Relaxed structures: amorphous Ta65Al20Hf15 oxide

A learned potential made each cell by melting and quenching, and DFT then relaxed it at 0 K.

A cell of the glass, with its volume free (Al6Hf4O67Ta20), relaxed in r2SCAN+rVV10:
97
Lattice="11.0201 0 0 0 11.0201 0 0 0 11.0201" pbc="T T T"
Ta 3.393 8.105 0.038
Ta 10.132 3.561 0.101
Ta 4.737 1.178 0.244
Hf 2.694 3.587 0.273
O 6.681 5.214 0.302
O 7.524 8.25 0.436
O 0.838 2.672 0.451
Ta 7.882 0.673 0.596
O 6.167 10.88 0.58
O 4.464 2.899 0.925
O 9.267 2.007 0.996
Ta 6.16 6.858 1.011
O 9.49 4.769 1.345
O 4.86 8.521 1.372
O 10.141 8.376 1.527
O 3.89 0.179 1.624
Ta 0.573 9.491 1.599
O 2.277 8.586 1.67
O 2.824 4.84 1.804
O 0.39 0.35 2.03
O 8.407 10.424 1.965
Al 8.493 8.545 2.124
O 7.769 6.901 2.423
O 5.091 6.235 2.491
Al 4.613 9.865 2.519
O 6.903 1.522 2.844
Al 8.77 5.487 2.774
O 0.286 3.4 3.095
Ta 10.929 1.599 3.333
Ta 3.705 5.283 3.395
O 1.731 6.292 3.436
O 6.045 10.141 3.453
O 4.987 3.851 3.613
O 7.836 4.279 3.619
O 0.701 9.221 3.561
Al 0.613 4.958 3.847
O 3.617 9.22 3.817
Ta 7.675 10.884 3.838
O 9.239 1.265 3.937
Ta 6.582 3.011 3.949
O 8.607 9.11 3.936
O 10.027 5.69 3.97
Ta 2.15 8.149 3.985
O 2.643 3.87 4.418
O 0.976 1.087 4.776
O 3.666 6.527 4.982
O 0.609 4.725 5.625
O 6.47 2.475 5.71
O 7.821 10.793 5.685
O 1.865 8.2 5.832
O 9.593 7.441 5.92
O 10.68 9.954 5.946
Ta 8.913 9.14 5.999
Hf 9.743 5.489 6.113
Ta 2.205 3.726 6.236
O 7.024 8.282 6.306
O 7.643 5.55 6.404
Ta 0.508 0.474 6.615
O 9.278 3.628 6.836
O 5.034 0.159 6.914
Ta 3.084 7.16 6.887
O 1.245 2.362 7.004
O 3.978 3.186 7.075
O 9.893 1.033 7.183
O 2.616 5.241 7.296
Ta 6.68 6.794 7.303
O 4.261 8.56 7.373
Hf 5.615 1.976 7.508
O 4.878 6.092 7.569
O 10.633 5.936 7.856
O 8.943 9.321 7.932
O 1.39 0.067 8.227
Ta 9.097 2.453 8.196
O 7.451 1.653 8.252
Al 4.23 4.557 8.306
O 1.857 7.431 8.278
Ta 4.911 10.052 8.425
O 5.78 3.758 8.842
O 7.594 7.049 8.909
O 6.503 9.408 9.015
O 4.975 0.847 9.292
Ta 0.426 6.628 9.384
O 10.512 2.083 9.502
Ta 8.374 8.756 9.613
O 3.204 4.455 9.693
O 8.591 3.702 9.793
O 10.066 7.816 9.89
O 3.624 9.533 9.868
Hf 1.078 0.888 10.053
Al 6.825 3.79 10.278
O 0.22 4.94 10.269
O 8.672 10.607 10.31
O 2.877 1.547 10.489
O 4.75 6.872 10.607
O 1.857 7.071 10.719
O 0.814 10.136 10.837
O 6.687 2.175 11.014

A cell of the glass, with its volume free (Al6Hf5O69Ta20), relaxed in r2SCAN+rVV10:
100
Lattice="11.2273 0 0 0 11.2273 0 0 0 11.2273" pbc="T T T"
O 5.265 7.479 0.147
Ta 2.098 2.177 0.409
O 7.948 0.945 0.526
O 6.898 9.417 0.495
O 10.361 0.659 0.629
Al 8.784 4.131 0.638
O 7.206 4.821 0.559
Ta 9.759 7.354 0.648
O 10.064 5.356 0.835
Al 6.574 11.127 0.752
O 4.024 4.794 0.864
O 10.474 9.2 0.996
O 0.822 3.422 1.094
O 8.223 7.308 1.605
O 3.424 1.808 1.665
O 0.281 7.038 1.795
Hf 6.236 7.883 1.818
O 8.878 3.075 2.001
Ta 0.527 5.064 2.091
O 4.538 9.133 2.085
O 1.692 9.791 2.123
Ta 9.479 1.34 2.216
O 5.481 3.35 2.239
O 5.945 0.367 2.306
Al 0.342 8.742 2.343
O 2.308 5.304 2.514
Ta 4.21 4.858 2.807
O 5.421 6.252 2.817
Ta 4.771 1.744 3.122
Ta 3.232 9.737 3.164
O 8.501 0.188 3.277
O 10.899 1.768 3.307
O 6.848 9.172 3.312
O 11.13 4.548 3.708
O 3.719 0.218 3.828
Al 6.904 10.949 3.793
O 11.026 8.742 3.946
O 3.916 3.234 4.121
O 3.021 8.367 4.385
O 6.213 1.372 4.486
O 3.582 5.561 4.704
O 8.635 2.844 4.889
Al 7.116 8.496 4.921
Hf 10.582 2.96 4.979
O 8.681 7.83 5.102
O 5.603 7.829 5.405
O 6.923 10.183 5.506
Ta 10.44 8.2 5.636
O 0.661 6.854 5.789
Ta 3.927 7.263 5.795
O 5.839 3.739 5.874
O 0.029 1.481 5.99
Ta 7.219 2.266 5.998
Ta 3.82 4.026 6.042
O 2.811 2.424 6.298
O 10.574 9.823 6.473
O 8.49 0.807 6.591
O 10.381 4.241 6.7
O 4.557 5.773 6.936
O 2.085 4.755 6.961
O 7.219 6.457 7.064
O 3.23 8.261 7.148
O 6.095 1.122 7.187
Ta 7.367 10.644 7.33
Ta 0.575 5.801 7.41
O 10.035 7.029 7.388
Hf 11.072 0.317 7.539
O 7.719 3.379 7.54
O 8.362 9.122 7.725
Hf 6.237 4.872 7.765
O 4.432 3.455 7.917
O 1.454 10.327 7.895
Ta 2.758 2.306 8.241
Ta 8.342 7.234 8.366
O 5.869 10.134 8.444
O 1.044 1.734 8.46
O 9.806 1.93 8.478
Ta 9.555 3.875 8.484
O 1.346 7.082 8.544
O 3.63 0.751 8.627
Ta 2.095 8.852 8.807
O 11.073 4.826 9.029
O 8.324 5.282 8.988
O 7.68 0.46 9.201
Hf 5.52 0.952 9.15
O 6.78 7.839 9.312
O 5.543 5.185 9.599
O 10.364 10.945 9.585
O 3.757 8.96 9.691
O 2.84 2.991 10.149
O 9.394 7.481 10.102
Ta 9.154 1.111 10.182
Ta 5.573 8.954 10.218
O 5.77 2.497 10.444
O 9.158 3.119 10.45
O 1.09 9.156 10.355
O 5.303 10.996 10.773
Ta 5.578 4.224 11.15
Al 0.168 10.482 11.051
O 1.49 0.537 11.167

A cell of the glass, with its volume free (Al7Hf4O71Ta21), relaxed in r2SCAN+rVV10:
103
Lattice="11.2464 0 0 0 11.2464 0 0 0 11.2464" pbc="T T T"
O 10.504 4.381 0.038
O 3.594 4.483 0.103
Ta 10.333 6.454 0.293
O 9.857 8.277 0.499
O 4.611 1.484 0.724
O 7.94 10.508 0.666
Ta 6.128 0.095 0.816
Ta 4.969 3.346 0.76
O 2.544 8.796 0.814
O 7.35 6.655 0.987
O 5.193 8.286 1.163
O 0.821 11.228 1.219
O 1.395 4.452 1.31
Ta 9.061 0.963 1.416
O 7.324 1.644 1.4
O 10.431 2.25 1.498
Ta 1.632 9.758 2.053
Ta 11.016 3.907 2.221
O 10.596 6.041 2.166
Ta 6.336 7.42 2.338
O 5.528 10.889 2.429
O 5.065 3.787 2.543
O 0.295 8.692 2.776
O 9.379 0.073 2.966
O 9.364 4.025 3.206
O 5.263 6.2 3.193
O 2.927 10.248 3.259
O 8.072 7.425 3.447
O 0.726 3.302 3.686
Hf 10.205 7.465 3.676
O 6.061 8.942 3.865
Ta 4.198 4.731 4.069
O 2.649 5.754 4.244
O 3.285 3.054 4.297
Hf 4.67 10.485 4.332
O 0.323 0.828 4.435
O 9.364 9.249 4.475
O 7.45 2.915 4.821
Ta 1.767 2.092 4.926
Ta 10.031 11.072 4.873
O 5.731 0.661 5.012
O 9.721 5.916 4.992
Ta 8.901 4.043 5.065
Ta 7.526 8.585 5.091
O 0.311 7.504 5.196
O 2.863 0.576 5.345
Al 1.747 6.497 5.548
O 8.711 0.798 5.597
Al 7.05 1.48 5.748
O 5.057 4.853 5.692
O 6.285 7.428 6.04
O 4.152 9.63 6.143
O 10.146 3.304 6.212
O 7.741 5.01 6.284
O 7.318 9.923 6.322
O 10.843 10.357 6.454
O 1.479 2.743 6.599
O 0.746 5.436 6.574
O 2.749 7.408 6.565
O 8.758 7.795 6.598
Ta 10.374 6.71 6.812
Al 3.192 10.957 6.813
Ta 6.246 5.785 7.001
Al 0.263 3.868 7.238
O 6.851 1.925 7.446
O 2.117 9.85 7.737
Ta 3.857 8.268 7.796
O 4.042 0.634 7.952
O 9.777 5.42 7.974
O 4.536 6.358 8.002
O 11.148 7.991 7.98
Hf 7.504 8.717 8.085
Ta 0.249 9.903 8.156
O 5.578 8.987 8.256
O 5.964 4.35 8.381
O 7.182 6.718 8.504
O 0.305 0.555 8.731
O 9.179 9.909 8.683
O 0.136 3.901 9.021
Ta 6.77 2.659 9.124
O 2.556 4.97 9.196
O 8.527 3.164 9.395
Al 9.696 4.45 9.527
Ta 4.454 5.012 9.523
O 3.394 8.255 9.599
O 4.562 2.873 9.664
Hf 4.212 0.843 9.812
O 6.383 1.016 10.065
O 0.009 9.736 10.146
O 7.738 8.515 10.172
O 8.915 5.963 10.325
O 2.471 11.242 10.331
O 5.443 6.288 10.444
Al 7.216 6.744 10.412
Ta 0.771 0.657 10.58
Ta 1.364 4.391 10.612
Ta 9.292 9.715 10.579
O 1.393 2.432 10.747
O 0.693 6.36 10.662
O 4.922 10.353 10.867
O 9.888 0.386 10.975
O 6.447 3.815 11.029
Al 4.044 8.793 11.146

A cell of the glass, with its volume free (Al6Hf5O69Ta20), relaxed in r2SCAN+rVV10:
100
Lattice="11.1108 0 0 0 11.1108 0 0 0 11.1108" pbc="T T T"
Ta 5.003 1.612 0.039
O 8.044 0.423 0.093
O 5.441 5.158 0.185
O 1.49 8.809 0.203
O 8.401 5.324 0.252
O 2.409 4.053 0.453
Ta 10.223 5.918 0.539
O 3.442 0.766 0.598
O 6.022 7.428 0.837
O 0.838 1.771 1.424
Ta 3.763 4.711 1.428
O 3.313 6.724 1.43
Hf 7.034 5.316 1.637
O 5.994 0.837 1.688
O 9.876 10.546 1.743
O 4.806 3.024 1.845
O 0.245 6.827 1.819
Ta 7.968 0.237 1.935
Hf 1.712 8.095 1.948
O 10.42 4.372 2.024
O 3.806 9.271 2.006
Al 3.119 10.91 1.989
O 9.235 1.664 2.329
Ta 4.884 7.751 2.283
O 1.485 10.421 2.335
O 7.722 9.56 2.447
Ta 0.007 0.523 2.555
O 7.67 3.803 2.742
O 8.138 6.687 2.652
O 5.276 5.727 2.792
O 2.959 4.571 3.134
Ta 9.496 3.394 3.231
O 3.751 0.74 3.374
Ta 5.301 1.788 3.404
O 7.16 1.133 3.701
Ta 8.091 8.175 3.743
O 5.998 8.29 3.72
O 10.961 2.165 3.944
O 3.74 7.253 3.991
O 1.434 8.376 4.01
O 9.859 8.322 4.283
O 10.945 10.856 4.406
O 4.846 3.382 4.542
Ta 4.069 5.383 4.523
O 9.407 4.106 4.984
O 7.36 9.985 5.1
O 5.313 0.975 5.352
Al 10.803 1.191 5.429
Ta 0.095 9.096 5.417
O 4.327 9.434 5.354
O 7.46 7.449 5.461
Ta 2.813 8.169 5.529
Al 6.015 8.829 5.503
O 5.601 5.484 5.651
Ta 7.262 0.686 5.758
O 2.84 5.909 5.851
O 1.961 9.962 5.868
O 9.13 1.425 5.962
O 7.178 2.783 5.985
Al 5.744 3.761 6.083
Hf 3.442 0.268 6.186
O 1.134 1.231 6.37
O 0.927 7.753 6.399
O 9.973 9.936 6.636
Ta 8.93 3.474 6.75
O 8.289 5.257 7.042
O 3.291 2.101 7.063
O 10.706 3.166 7.274
O 3.459 7.815 7.286
O 6.133 8.478 7.263
O 6.852 0.08 7.425
Ta 7.46 6.93 7.397
Ta 1.592 2.67 7.644
O 5.308 3.844 7.714
O 1.952 4.505 7.845
O 4.208 10.612 7.764
O 8.896 7.881 7.904
Ta 2.64 6.295 8.125
Ta 9.24 9.884 8.422
O 7.957 3.197 8.571
O 9.182 0.678 8.7
Ta 5.71 9.906 8.766
O 6.571 6.225 9.05
O 1.343 7.144 9.057
O 7.578 9.579 9.308
O 10.799 9.642 9.302
O 1.391 2.072 9.383
Hf 6.047 4.111 9.429
O 3.958 6.044 9.402
O 5 8.566 9.808
O 5.611 0.326 9.947
Ta 8.445 1.872 9.975
O 4.433 3.012 10.082
Al 0.457 8.278 10.06
Al 5.34 6.892 10.257
O 0.138 4.874 10.55
O 10.136 7.419 10.598
O 9.889 2.585 10.763
O 6.833 2.704 10.803
Hf 0.764 3.005 11.009
